Relaxed point defects in Sr21B6N20 (P2)

Each is one defect in a periodic cell, named by the atoms that it adds and removes. Nearby atoms may have rearranged, and its site needn't be the most stable one. Unless it was free, the lattice is the bulk crystal's, which may come from another functional.

One N vacancy (B12N39Sr42, net moment 1 μB), relaxed in r2SCAN:
93
Lattice="8.5544 -8.3879 0.0024 8.5544 8.3879 0.0024 -18.8162 0 11.9781" pbc="T T T"
Sr 8.554 -8.28 0.002
Sr 8.554 0.095 0.002
N 8.554 2.553 0.002
Sr 6.142 2.476 0.814
Sr 5.874 -5.904 0.88
Sr 5.902 -2.352 0.894
N 5.947 0.001 0.867
N 14.562 0.093 0.858
Sr 5.942 6.08 0.881
N 3.43 -5.462 1.733
B 3.395 -4.116 1.721
N 3.379 -2.765 1.706
Sr 3.432 0.12 1.706
Sr 11.93 0.061 1.716
N 3.382 2.932 1.71
B 3.405 4.278 1.709
N 3.432 5.631 1.712
Sr 9.354 2.477 2.436
Sr 0.874 -2.301 2.631
N 9.421 -0.002 2.607
N 0.848 0.102 2.56
Sr 9.437 -2.356 2.66
Sr 0.879 2.489 2.654
B 6.841 -4.121 3.419
N -1.695 -2.75 3.402
N 6.838 -2.771 3.429
Sr -1.714 0.097 3.414
Sr 6.853 0.073 3.413
N -1.711 2.917 3.413
N 6.834 2.939 3.448
B 6.848 4.285 3.424
Sr 4.248 -5.904 4.282
Sr -4.269 -2.308 4.287
Sr 4.278 -2.301 4.29
N -4.27 0.084 4.275
N 4.268 0.088 4.287
Sr 4.304 2.487 4.26
B 1.712 -4.091 5.148
N 1.707 -2.738 5.136
Sr -6.857 0.124 5.124
N 1.711 2.919 5.143
N 1.719 -5.436 5.163
Sr 1.727 0.089 5.16
B 1.72 4.268 5.155
N 1.722 5.616 5.152
N -0.854 -8.305 5.991
Sr -0.854 -5.898 5.991
Sr -0.854 -2.305 5.991
N -0.854 0.089 5.991
Sr -0.854 2.481 5.991
Sr -0.854 6.083 5.991
N -3.426 -5.436 6.82
B -3.42 -4.091 6.835
N -3.414 -2.738 6.847
Sr -3.435 0.089 6.823
N -3.418 2.919 6.84
B -3.427 4.268 6.828
N -3.429 5.616 6.831
Sr 5.15 0.124 6.859
Sr -5.955 -5.904 7.701
Sr -5.986 -2.301 7.693
Sr 2.562 -2.308 7.696
N -5.976 0.088 7.696
N 2.563 0.084 7.708
Sr -6.012 2.487 7.722
N -8.541 2.939 8.535
B -8.549 -4.121 8.564
N -8.546 -2.771 8.554
N -0.012 -2.75 8.581
Sr -8.56 0.073 8.57
Sr 0.007 0.097 8.569
N 0.004 2.917 8.57
B -8.555 4.285 8.559
Sr -11.145 -2.356 9.323
Sr -2.586 2.489 9.329
Sr -2.582 -2.301 9.352
N -11.128 -0.002 9.376
N -2.555 0.102 9.422
Sr -11.061 2.477 9.547
N -5.138 -5.462 10.25
B -5.103 -4.116 10.262
N -5.086 -2.765 10.277
Sr -13.638 0.061 10.267
Sr -5.139 0.12 10.276
N -5.089 2.932 10.273
B -5.112 4.278 10.274
N -5.139 5.631 10.271
Sr -7.581 -5.904 11.102
Sr -7.609 -2.352 11.089
N -7.654 0.001 11.116
N -16.269 0.093 11.125
Sr -7.65 6.08 11.102
Sr -7.85 2.476 11.169
